Relaxed structures from a DFT study of an O vacancy near the interface of nitrided SiO2 on the polar faces of 4H-SiC

They can include metastable forms and reference structures, such as a clean host or a free molecule. Learned potentials proposed many of the starting structures, and made any amorphous part.

A periodic cell (C83H3N13O61Si122, charge +2), relaxed in r2SCAN:
282
Lattice="11.0972 0 0 -0.4268 11.089 0 -0.4669 -0.38 26.8402" pbc="T T T"
C 7.998 0.715 0.555
C 2.043 2.067 0.725
C 6.356 6.517 0.733
C 3.302 7.288 0.675
C 0.22 7.948 0.662
C 10.149 2.947 0.806
N 5.018 1.384 0.934
C 1.232 5.061 0.872
N 8.385 8.792 0.885
N 5.418 9.574 0.867
N 2.462 10.256 0.944
N 10.556 10.977 0.903
N 7.109 3.612 0.978
N 4.207 4.288 0.977
N 9.262 5.825 1.005
Si 7.116 10.016 1.247
Si 9.743 1.144 1.31
Si 5.041 7.856 1.262
Si 2.006 8.553 1.309
Si 10.059 9.292 1.282
Si 1.589 0.331 1.359
Si 6.692 1.909 1.356
Si 3.77 2.595 1.365
Si 0.78 3.337 1.433
Si 8.792 4.139 1.429
Si 5.856 4.783 1.428
Si 2.959 5.52 1.423
Si 8.061 7.079 1.391
Si 4.151 10.765 1.358
Si -0.146 6.252 1.453
C 9.695 1.141 3.222
C 5.005 7.776 3.192
C 2.002 8.5 3.221
C 10.136 9.243 3.21
C 7.14 10.035 3.187
C 1.587 0.385 3.256
C 6.719 1.865 3.253
C 3.722 2.599 3.269
C 0.756 3.34 3.305
C 8.843 4.093 3.305
C 5.867 4.835 3.305
C 2.893 5.569 3.299
C -0.109 6.292 3.315
C 7.99 7.06 3.277
C 4.152 10.74 3.252
Si 6.71 8.302 3.847
Si 3.72 9.01 3.849
Si 8.848 10.494 3.84
Si 6.286 0.147 3.872
Si 3.296 0.876 3.888
Si 0.309 1.611 3.887
Si 8.417 2.36 3.89
Si 5.434 3.096 3.899
Si 2.462 3.835 3.916
Si 10.557 4.567 3.922
Si 7.568 5.333 3.918
Si 4.592 6.068 3.9
Si 1.6 6.791 3.899
Si 9.701 7.541 3.897
Si 0.733 9.744 3.863
C 6.283 0.146 5.784
C 3.296 0.881 5.793
C 0.305 1.617 5.793
C 8.417 2.359 5.796
C 5.433 3.099 5.8
C 2.45 3.84 5.812
C 10.556 4.575 5.815
C 7.566 5.327 5.812
C 4.583 6.067 5.802
C 1.594 6.797 5.802
C 9.699 7.54 5.798
C 6.704 8.287 5.768
C 3.719 9.011 5.769
C 0.736 9.747 5.776
C 8.845 10.491 5.761
Si 1.588 0.383 6.395
Si 9.694 1.123 6.396
Si 6.709 1.868 6.41
Si 3.726 2.605 6.413
Si 0.739 3.342 6.416
Si 8.843 4.088 6.411
Si 5.858 4.828 6.415
Si 2.875 5.568 6.417
Si -0.117 6.307 6.412
Si 7.987 7.054 6.406
Si 5.001 7.791 6.399
Si 2.016 8.521 6.403
Si 10.126 9.265 6.395
Si 7.135 10.005 6.389
Si 4.149 10.738 6.397
C 1.588 0.387 8.299
C 9.691 1.125 8.302
C 6.704 1.875 8.318
C 3.721 2.609 8.312
C 0.734 3.344 8.322
C 8.839 4.093 8.307
C 5.853 4.825 8.316
C 2.868 5.565 8.319
C -0.12 6.308 8.313
C 7.987 7.05 8.315
C 4.996 7.786 8.303
C 2.012 8.523 8.313
C 10.124 9.268 8.301
C 7.129 10.002 8.297
C 4.146 10.742 8.312
Si -0.117 -0.099 8.913
Si 7.978 0.636 8.917
Si 4.994 1.384 8.939
Si 2.021 2.105 8.922
Si 10.109 2.857 8.91
Si 7.14 3.603 8.94
Si 4.147 4.331 8.941
Si 1.158 5.08 8.931
Si 9.274 5.812 8.932
Si 6.272 6.553 8.924
Si 3.292 7.289 8.934
Si 0.301 8.032 8.933
Si 8.416 8.781 8.916
Si 5.422 9.504 8.926
Si 2.437 10.247 8.925
C -0.117 -0.089 10.831
C 7.964 0.637 10.832
C 2.016 2.099 10.837
C 10.101 2.854 10.811
C 1.152 5.078 10.848
C 6.269 6.552 10.832
C 3.28 7.28 10.848
C 0.293 8.035 10.849
C 8.416 8.789 10.822
C 5.411 9.496 10.844
C 2.438 10.241 10.846
C 4.983 1.397 10.854
C 7.151 3.612 10.855
C 4.147 4.332 10.85
C 9.282 5.813 10.853
Si 1.596 0.372 11.442
Si 9.672 1.13 11.393
Si 0.719 3.334 11.361
Si 7.987 7.053 11.39
Si 7.116 9.998 11.431
Si 4.146 10.753 11.446
Si 6.694 1.893 11.451
Si 3.698 2.632 11.502
Si 8.864 4.095 11.49
Si 5.855 4.826 11.465
Si 2.865 5.551 11.471
Si -0.117 6.315 11.498
Si 4.979 7.76 11.461
Si 2 8.513 11.46
Si 10.122 9.285 11.451
C 0.695 3.291 13.23
C 9.658 1.123 13.324
C 6.696 1.9 13.326
C 7.988 7.056 13.262
C 2.01 8.518 13.337
C 4.137 10.76 13.329
C 3.662 2.661 13.444
C 5.877 4.828 13.374
C 2.853 5.538 13.364
C 4.959 7.735 13.436
C 10.11 9.315 13.358
C 7.096 9.998 13.36
C 1.592 0.347 13.521
C 8.904 4.105 13.477
C -0.099 6.337 13.454
Si 0.28 1.59 13.619
Si 6.684 8.254 13.806
Si 7.587 5.345 13.917
Si 9.664 7.603 13.915
Si 3.699 9.049 13.924
Si 6.245 0.181 13.951
Si 3.328 0.914 14.02
Si 8.397 2.382 13.975
Si 5.423 3.13 14.025
Si 2.251 3.9 14.049
Si 1.664 6.796 14.037
Si 8.791 10.502 13.977
Si -0.389 4.571 14.076
Si 4.546 5.955 14.061
Si 0.709 9.655 14.086
O 7.643 5.659 15.547
H 6.742 8.061 15.45
O 3.538 9.117 15.55
O 3.605 0.962 15.638
O 8.407 2.163 15.604
C 0.847 4.359 15.632
N 9.292 7.933 15.587
O 8.538 10.721 15.602
N 6.283 0.39 15.686
O 4.562 5.618 15.69
N 5.393 3.068 15.781
N 2.003 6.822 15.758
N 0.722 9.208 15.803
H 0.63 3.39 16.104
Si 7.931 7.136 16.118
Si 7.898 0.728 16.222
Si 5.033 1.429 16.314
Si 2.255 8.438 16.272
Si -0.54 8.371 16.689
Si 4.977 4.439 16.766
Si 1.078 5.809 16.862
O -0.16 6.855 17.142
O 7.666 7.257 17.657
O 7.842 0.782 17.791
O 3.847 3.852 17.811
O 6.047 5.142 17.767
O 2.602 8.385 17.815
O 4.82 1.446 17.912
O 10.182 9.125 18.051
O 1.373 5.502 18.483
Si 6.643 6.386 18.607
Si 3.845 2.488 18.726
O 0.032 0.496 18.837
O 2.328 1.914 18.802
O 5.521 7.481 18.965
Si 7.563 0.132 19.248
O 1.851 10.374 19.232
Si 2.31 8.836 19.333
O 5.841 10.227 19.268
Si 9.982 10.174 19.269
Si 1.523 0.696 19.48
O 8.411 10.28 19.503
O 7.541 5.843 19.797
O 10.206 5.959 19.936
Si 0.73 6.207 19.863
O 1.213 7.773 19.866
Si 5.283 8.81 19.877
O 7.525 1.44 20.178
O 4.423 2.618 20.215
O 3.694 8.849 20.152
Si 8.848 5.386 20.64
O 8.868 3.755 20.701
O -0.468 9.762 20.714
O 1.339 0.862 21.089
O 6.053 8.521 21.243
Si 7.891 2.586 21.271
O 1.266 5.645 21.297
Si 5.072 2.499 21.697
O 6.485 3.295 21.677
Si 0.183 10.713 21.88
O 8.621 5.985 22.118
O 7.688 10.401 22.118
O 5.456 0.987 22.161
O 8.591 1.848 22.534
Si 6.67 9.219 22.547
O 10.543 0.151 22.843
O 4.015 3.04 22.766
O 1.28 9.967 22.803
Si 1.346 5.763 22.916
Si 8.966 0.347 23.025
O 7.479 8.096 23.317
Si 7.799 6.528 23.394
O 2.394 6.899 23.391
O 1.881 4.35 23.462
O 5.491 9.842 23.452
Si 5.329 0.243 23.604
O 6.433 5.681 23.616
O -0.039 6.102 23.675
O 3.767 0.185 23.912
Si 3.213 3.646 24.019
Si 2.06 10.348 24.18
O 8.567 0.004 24.57
O 4.234 4.672 24.739
O 8.689 6.459 24.72
O 4.621 7.304 24.655
O 6.129 0.985 24.82
Si 5.338 5.851 24.79
Si 3.018 7.491 24.756
O 2.563 9.015 24.916
Si 10.188 6.035 25.044
O 2.657 2.547 25.071
O 1.544 0.123 25.158
O -0.035 2.134 25.215
O 8.306 2.384 25.354
Si 7.6 0.904 25.528
O 10.061 4.464 25.462
Si 1.447 1.652 25.687
Si 9.772 2.915 25.824
O 2.563 6.671 26.097
O -0.276 7.147 26.087
O 6.156 5.859 26.184
H 0.813 4.679 26.623

A periodic cell (C83H3N13O61Si122, charge +2), relaxed in HSE06:
282
Lattice="11.0972 0 0 -0.4268 11.089 0 -0.4669 -0.38 26.8402" pbc="T T T"
C 8.002 0.714 0.573
C 2.049 2.069 0.742
C 6.353 6.52 0.745
C 3.304 7.293 0.687
C 0.216 7.945 0.67
C 10.15 2.947 0.83
C 1.232 5.063 0.894
N 8.385 8.793 0.912
N 5.419 9.575 0.895
N 10.557 10.977 0.927
N 5.021 1.385 0.961
N 7.111 3.613 1.004
N 4.209 4.29 1.004
N 9.259 5.826 1.032
N 2.464 10.256 0.968
Si 9.745 1.143 1.331
Si 5.04 7.858 1.288
Si 2.004 8.553 1.327
Si 10.059 9.291 1.303
Si 7.116 10.017 1.272
Si 1.592 0.332 1.378
Si 6.695 1.911 1.377
Si 3.774 2.597 1.389
Si 5.857 4.785 1.45
Si 2.962 5.523 1.442
Si 8.058 7.08 1.412
Si 4.152 10.766 1.384
Si 0.783 3.338 1.452
Si 8.791 4.141 1.453
Si -0.149 6.253 1.474
C 9.695 1.142 3.24
C 5.004 7.778 3.212
C 2.001 8.501 3.237
C 10.137 9.244 3.226
C 7.14 10.038 3.206
C 1.588 0.388 3.273
C 6.721 1.866 3.271
C 3.723 2.601 3.288
C 0.757 3.341 3.323
C 8.843 4.094 3.326
C 5.867 4.837 3.324
C 2.893 5.572 3.316
C -0.11 6.295 3.333
C 7.988 7.062 3.295
C 4.152 10.742 3.273
Si 6.286 0.149 3.889
Si 3.296 0.878 3.904
Si 0.309 1.613 3.902
Si 8.417 2.361 3.906
Si 5.435 3.098 3.913
Si 2.463 3.838 3.93
Si 10.558 4.569 3.937
Si 7.568 5.335 3.934
Si 4.592 6.071 3.916
Si 1.599 6.793 3.914
Si 9.7 7.543 3.911
Si 6.708 8.305 3.863
Si 3.719 9.012 3.864
Si 0.733 9.746 3.877
Si 8.849 10.495 3.854
C 6.283 0.149 5.796
C 3.295 0.883 5.805
C 0.305 1.619 5.804
C 8.417 2.361 5.808
C 5.432 3.102 5.811
C 2.449 3.843 5.824
C 10.556 4.577 5.827
C 7.565 5.329 5.824
C 4.583 6.069 5.814
C 1.593 6.799 5.813
C 9.697 7.542 5.809
C 6.703 8.29 5.779
C 3.718 9.014 5.78
C 0.735 9.75 5.786
C 8.844 10.493 5.772
Si 1.588 0.386 6.403
Si 9.694 1.125 6.405
Si 6.709 1.871 6.419
Si 3.726 2.607 6.421
Si 0.739 3.344 6.424
Si 8.842 4.09 6.419
Si 5.857 4.831 6.423
Si 2.874 5.571 6.425
Si -0.117 6.309 6.419
Si 7.986 7.057 6.415
Si 5 7.794 6.408
Si 2.015 8.524 6.411
Si 10.125 9.267 6.403
Si 7.134 10.007 6.397
Si 4.148 10.74 6.406
C 1.587 0.389 8.304
C 9.689 1.127 8.307
C 6.703 1.878 8.323
C 3.72 2.612 8.317
C 0.733 3.346 8.327
C 8.838 4.095 8.311
C 5.851 4.828 8.322
C 2.867 5.567 8.324
C -0.122 6.311 8.317
C 7.986 7.052 8.321
C 4.995 7.789 8.308
C 2.011 8.526 8.318
C 10.123 9.271 8.306
C 7.128 10.005 8.302
C 4.146 10.745 8.317
Si -0.117 -0.096 8.916
Si 7.977 0.639 8.919
Si 4.992 1.387 8.942
Si 2.021 2.107 8.925
Si 10.107 2.86 8.911
Si 7.139 3.606 8.942
Si 4.146 4.334 8.943
Si 1.157 5.083 8.933
Si 9.274 5.814 8.934
Si 6.27 6.556 8.927
Si 3.291 7.292 8.936
Si 0.3 8.035 8.935
Si 8.415 8.784 8.918
Si 5.421 9.506 8.929
Si 2.437 10.249 8.928
C -0.118 -0.085 10.829
C 7.961 0.64 10.83
C 2.015 2.1 10.836
C 10.098 2.857 10.809
C 4.145 4.335 10.849
C 1.151 5.082 10.845
C 6.268 6.555 10.832
C 3.279 7.283 10.845
C 0.291 8.039 10.846
C 8.414 8.793 10.82
C 5.409 9.498 10.843
C 2.437 10.243 10.844
C 4.98 1.401 10.853
C 7.151 3.616 10.854
C 9.281 5.815 10.851
Si 1.596 0.374 11.44
Si 9.669 1.133 11.386
Si 6.692 1.897 11.446
Si 0.718 3.338 11.352
Si 7.986 7.057 11.382
Si 10.12 9.289 11.443
Si 7.113 10.002 11.426
Si 4.144 10.756 11.441
Si 3.695 2.637 11.5
Si 8.864 4.098 11.487
Si 5.854 4.828 11.461
Si 2.864 5.554 11.465
Si -0.118 6.319 11.493
Si 4.976 7.762 11.459
Si 1.999 8.515 11.452
C 0.692 3.293 13.22
C 9.656 1.127 13.314
C 6.693 1.905 13.319
C 7.988 7.06 13.252
C 2.008 8.52 13.327
C 10.108 9.321 13.345
C 4.135 10.763 13.321
C 3.654 2.67 13.439
C 5.875 4.83 13.367
C 2.849 5.542 13.354
C -0.101 6.342 13.443
C 4.957 7.735 13.43
C 7.092 10.001 13.351
C 1.59 0.349 13.507
C 8.906 4.109 13.469
Si 0.278 1.592 13.594
Si 6.683 8.256 13.794
Si 6.243 0.186 13.94
Si 7.587 5.349 13.903
Si 9.664 7.609 13.902
Si 3.696 9.051 13.912
Si 3.327 0.919 14.008
Si 8.396 2.385 13.964
Si 5.418 3.133 14.017
Si 2.243 3.908 14.041
Si 1.659 6.799 14.028
Si 8.786 10.506 13.964
Si -0.39 4.576 14.06
Si 4.542 5.955 14.053
Si 0.706 9.657 14.07
H 6.734 8.071 15.434
O 7.645 5.667 15.528
O 3.531 9.118 15.535
O 3.606 0.966 15.623
O 8.406 2.166 15.591
C 0.852 4.364 15.607
N 9.287 7.946 15.57
O 8.531 10.729 15.584
N 6.281 0.398 15.672
O 4.552 5.607 15.678
N 2 6.824 15.747
N 5.389 3.07 15.771
N 0.716 9.206 15.781
H 0.63 3.398 16.081
Si 7.928 7.144 16.092
Si 7.895 0.733 16.206
Si 5.03 1.434 16.3
Si 2.245 8.442 16.251
Si -0.542 8.372 16.672
Si 4.977 4.438 16.758
Si 1.072 5.814 16.847
O -0.17 6.853 17.114
O 7.652 7.266 17.627
O 6.049 5.149 17.747
O 7.842 0.777 17.775
O 3.862 3.849 17.817
O 2.578 8.406 17.796
O 4.819 1.445 17.896
O 10.197 9.128 18.037
O 1.363 5.51 18.468
Si 6.655 6.383 18.589
Si 3.856 2.483 18.724
O 0.05 0.494 18.817
O 2.339 1.912 18.799
O 5.543 7.473 18.977
Si 7.578 0.128 19.233
Si 2.313 8.839 19.32
O 5.865 10.216 19.258
Si 10.001 10.177 19.254
O 1.86 10.377 19.253
Si 1.531 0.699 19.477
O 8.432 10.289 19.487
O 7.568 5.833 19.762
O 10.217 5.95 19.942
Si 0.736 6.208 19.86
O 1.225 7.769 19.856
Si 5.295 8.808 19.871
O 3.705 8.844 20.119
O 7.538 1.433 20.164
O 4.427 2.597 20.215
Si 8.854 5.377 20.631
O 8.871 3.748 20.695
O -0.456 9.775 20.704
O 1.327 0.881 21.079
Si 7.895 2.578 21.259
O 1.27 5.659 21.299
O 6.037 8.537 21.252
Si 5.076 2.492 21.697
O 6.488 3.284 21.66
Si 0.183 10.73 21.873
O 8.606 5.974 22.105
O 7.696 10.396 22.122
O 5.462 0.989 22.181
O 8.587 1.844 22.526
Si 6.674 9.221 22.55
O 10.54 0.156 22.834
O 4.027 3.042 22.767
O 1.284 10.001 22.802
Si 1.349 5.759 22.919
Si 8.966 0.348 23.025
O 7.484 8.088 23.301
O 1.896 4.345 23.441
Si 7.803 6.523 23.39
O 2.386 6.895 23.41
O 5.51 9.848 23.466
Si 5.341 0.243 23.621
O 6.439 5.685 23.639
O -0.03 6.081 23.696
O 3.782 0.177 23.93
Si 3.221 3.648 24.015
Si 2.061 10.359 24.184
O 8.57 0.012 24.571
O 4.235 4.678 24.737
O 8.702 6.464 24.708
O 4.612 7.306 24.651
O 6.14 0.982 24.838
Si 5.334 5.859 24.801
Si 3.014 7.496 24.766
O 2.544 9.016 24.91
O 2.658 2.561 25.075
Si 10.191 6.034 25.059
O 1.556 0.139 25.166
O -0.025 2.151 25.242
O 8.318 2.379 25.376
Si 7.61 0.903 25.542
O 10.053 4.471 25.494
Si 1.457 1.663 25.702
Si 9.778 2.919 25.849
O 2.579 6.694 26.122
O -0.287 7.142 26.113
O 6.128 5.875 26.206
H 0.807 4.681 26.646

A periodic cell (C83H3N13O61Si122, charge +1, net moment 1 μB), relaxed in HSE06:
282
Lattice="11.0972 0 0 -0.4268 11.089 0 -0.4669 -0.38 26.8402" pbc="T T T"
C 8.001 0.712 0.569
C 2.044 2.069 0.742
C 3.302 7.295 0.708
C 0.213 7.95 0.695
C 10.146 2.946 0.828
C 6.351 6.519 0.759
C 1.229 5.063 0.89
N 8.386 8.791 0.913
N 5.419 9.57 0.894
N 10.556 10.975 0.925
N 5.019 1.38 0.957
N 7.109 3.61 1
N 4.208 4.287 1.001
N 9.26 5.826 1.033
N 2.463 10.253 0.968
Si 9.744 1.14 1.33
Si 5.041 7.857 1.301
Si 2.003 8.553 1.347
Si 10.058 9.292 1.316
Si 7.116 10.013 1.274
Si 1.591 0.328 1.379
Si 6.694 1.906 1.378
Si 3.774 2.593 1.389
Si 2.96 5.52 1.446
Si 8.059 7.079 1.419
Si 4.152 10.761 1.387
Si 0.781 3.337 1.452
Si 8.789 4.139 1.456
Si 5.856 4.781 1.454
Si -0.149 6.252 1.484
C 9.697 1.135 3.234
C 5.007 7.774 3.215
C 2.003 8.497 3.244
C 10.138 9.24 3.228
C 7.142 10.031 3.204
C 1.591 0.38 3.269
C 6.723 1.857 3.266
C 3.726 2.593 3.282
C 0.759 3.335 3.316
C 8.844 4.089 3.322
C 5.869 4.83 3.321
C 2.896 5.565 3.314
C -0.108 6.289 3.336
C 7.99 7.058 3.295
C 4.155 10.733 3.271
Si 6.289 0.141 3.892
Si 3.299 0.869 3.905
Si 0.313 1.605 3.899
Si 8.42 2.353 3.904
Si 5.44 3.09 3.912
Si 2.467 3.83 3.927
Si 10.56 4.562 3.936
Si 7.569 5.33 3.933
Si 4.597 6.064 3.916
Si 1.603 6.787 3.918
Si 9.701 7.539 3.915
Si 6.711 8.299 3.87
Si 3.721 9.005 3.873
Si 0.735 9.739 3.884
Si 8.851 10.488 3.857
C 6.288 0.135 5.793
C 3.302 0.87 5.798
C 0.312 1.605 5.792
C 8.425 2.348 5.797
C 5.445 3.09 5.801
C 2.459 3.831 5.811
C 10.562 4.566 5.816
C 7.57 5.322 5.815
C 4.593 6.06 5.804
C 1.6 6.789 5.808
C 9.7 7.535 5.803
C 6.708 8.28 5.781
C 3.723 9.001 5.782
C 0.74 9.733 5.783
C 8.849 10.478 5.766
Si 1.593 0.367 6.4
Si 9.702 1.107 6.398
Si 6.719 1.856 6.419
Si 3.739 2.595 6.413
Si 0.747 3.331 6.414
Si 8.846 4.081 6.409
Si 5.865 4.82 6.421
Si 2.888 5.561 6.415
Si -0.115 6.302 6.411
Si 7.992 7.047 6.418
Si 5.007 7.781 6.416
Si 2.02 8.51 6.422
Si 10.131 9.256 6.411
Si 7.141 9.996 6.406
Si 4.153 10.725 6.413
C 1.596 0.36 8.284
C 9.701 1.1 8.283
C 6.719 1.857 8.313
C 3.743 2.595 8.293
C 0.746 3.331 8.302
C 8.84 4.083 8.286
C 5.86 4.814 8.313
C 2.889 5.557 8.297
C -0.119 6.305 8.292
C 7.995 7.039 8.318
C 5.005 7.773 8.312
C 2.019 8.507 8.325
C 10.134 9.257 8.309
C 7.139 9.99 8.305
C 4.152 10.722 8.315
Si -0.104 -0.108 8.931
Si 7.998 0.623 8.932
Si 5.009 1.361 8.934
Si 2.044 2.072 8.888
Si 10.102 2.833 8.871
Si 7.145 3.586 8.932
Si 4.154 4.318 8.936
Si 1.175 5.089 8.887
Si 9.285 5.796 8.925
Si 6.283 6.539 8.931
Si 3.301 7.273 8.947
Si 0.306 8.017 8.947
Si 8.427 8.769 8.928
Si 5.433 9.49 8.937
Si 2.441 10.231 8.949
C 10.089 2.83 10.729
C -0.099 -0.1 10.839
C 7.999 0.625 10.839
C 5.004 1.36 10.832
C 2.051 2.059 10.755
C 7.151 3.589 10.832
C 4.154 4.315 10.84
C 1.176 5.098 10.753
C 9.293 5.789 10.837
C 6.287 6.534 10.833
C 8.43 8.774 10.826
C 5.428 9.476 10.846
C 3.293 7.26 10.861
C 0.297 8.012 10.861
C 2.435 10.224 10.862
Si 0.739 3.327 11.149
Si 9.719 1.135 11.441
Si 6.709 1.866 11.437
Si 8.872 4.059 11.447
Si 8.011 7.036 11.387
Si 7.135 9.992 11.434
Si 4.15 10.723 11.448
Si 1.597 0.384 11.502
Si 3.712 2.591 11.453
Si 5.865 4.804 11.453
Si 2.86 5.524 11.472
Si -0.098 6.272 11.485
Si 4.996 7.742 11.465
Si 2.005 8.492 11.478
Si 10.137 9.279 11.461
C 0.73 3.321 12.878
C 9.73 1.16 13.347
C 6.695 1.872 13.309
C 8.024 7.038 13.261
C 4.148 10.709 13.336
C 3.689 2.599 13.364
C 8.901 4.055 13.401
C 5.893 4.806 13.359
C 2.843 5.479 13.399
C 4.983 7.706 13.432
C 2.002 8.476 13.363
C 10.129 9.302 13.368
C 7.123 9.991 13.359
C 1.591 0.394 13.502
C -0.095 6.251 13.464
Si 6.717 8.238 13.793
Si 6.251 0.159 13.944
Si 0.362 1.826 13.899
Si 8.41 2.345 13.941
Si 2.216 3.724 13.879
Si -0.365 4.383 13.914
Si 7.621 5.314 13.887
Si 9.714 7.57 13.918
Si 3.701 8.998 13.93
Si 3.333 0.876 13.991
Si 5.419 3.105 13.986
Si 4.553 5.923 14.044
Si 8.828 10.542 13.964
Si 1.628 6.726 14.07
Si 0.731 9.705 14.07
C 0.736 3.295 15.196
H 6.81 8.047 15.44
O 7.695 5.63 15.52
O 3.626 0.954 15.61
O 8.381 2.177 15.579
N 9.393 7.861 15.613
O 3.534 9.002 15.56
O 8.533 10.722 15.594
N 6.285 0.396 15.681
O 4.574 5.648 15.68
N 5.372 3.083 15.75
N 1.839 6.777 15.823
N 0.737 9.287 15.8
Si 7.992 7.102 16.09
Si 7.902 0.743 16.198
Si 5.033 1.445 16.288
H 0.731 3.263 16.284
Si 2.201 8.418 16.274
Si 4.987 4.462 16.738
Si -0.565 8.582 16.714
Si 0.904 6.025 17.128
O -0.078 7.27 17.53
O 7.7 7.24 17.625
O 6.056 5.171 17.747
O 7.857 0.824 17.773
O 3.876 3.895 17.811
O 2.542 8.401 17.829
O 4.829 1.485 17.892
O 9.999 9.489 17.922
Si 6.656 6.415 18.578
Si 3.893 2.541 18.724
O 1.363 5.639 18.677
O 0.059 0.686 18.904
O 2.378 1.99 18.857
O 5.564 7.544 18.931
Si 7.546 0.252 19.245
O 1.847 10.444 19.211
Si 2.314 8.91 19.338
O 5.879 10.286 19.262
Si 9.962 10.379 19.265
Si 1.565 0.779 19.518
O 8.426 10.513 19.64
O 7.53 5.893 19.8
Si 5.315 8.866 19.844
Si 0.704 6.354 20.014
O 1.255 7.895 20.02
O 7.434 1.58 20.146
O 10.182 6.095 20.056
O 3.729 8.936 20.1
O 4.484 2.681 20.21
O 8.851 3.835 20.739
Si 8.818 5.465 20.681
O -0.45 9.859 20.663
O 1.406 0.898 21.135
O 6.056 8.56 21.225
Si 7.865 2.661 21.28
O 1.229 5.723 21.407
Si 5.066 2.57 21.715
O 6.477 3.366 21.749
Si 0.19 10.758 21.873
O 7.657 10.429 22.15
O 5.438 1.062 22.196
O 8.563 6.044 22.159
O 8.576 1.873 22.505
Si 6.635 9.25 22.547
O 10.529 0.19 22.812
O 3.973 3.111 22.751
O 1.25 9.99 22.824
Si 8.955 0.381 23.017
Si 1.315 5.806 23.012
Si 7.757 6.574 23.44
O 7.414 8.133 23.355
O 5.435 9.873 23.42
O 1.848 4.388 23.535
O 2.367 6.936 23.468
Si 5.308 0.28 23.612
O 6.407 5.71 23.661
O -0.075 6.138 23.749
O 3.745 0.224 23.915
Si 3.193 3.675 24.038
Si 2.044 10.382 24.188
O 8.578 0.043 24.569
O 4.607 7.331 24.697
O 6.129 0.976 24.839
O 4.215 4.694 24.764
Si 5.312 5.874 24.829
O 8.656 6.512 24.76
Si 3.012 7.539 24.808
O 2.565 9.065 24.935
O 2.656 2.56 25.081
Si 10.141 6.06 25.102
O 1.528 0.153 25.166
O -0.031 2.182 25.241
O 8.301 2.393 25.379
Si 7.602 0.91 25.544
O 10.012 4.487 25.498
Si 1.444 1.676 25.707
Si 9.761 2.931 25.854
O 2.559 6.725 26.145
O -0.303 7.156 26.14
O 6.123 5.872 26.22
H 0.801 4.686 26.641
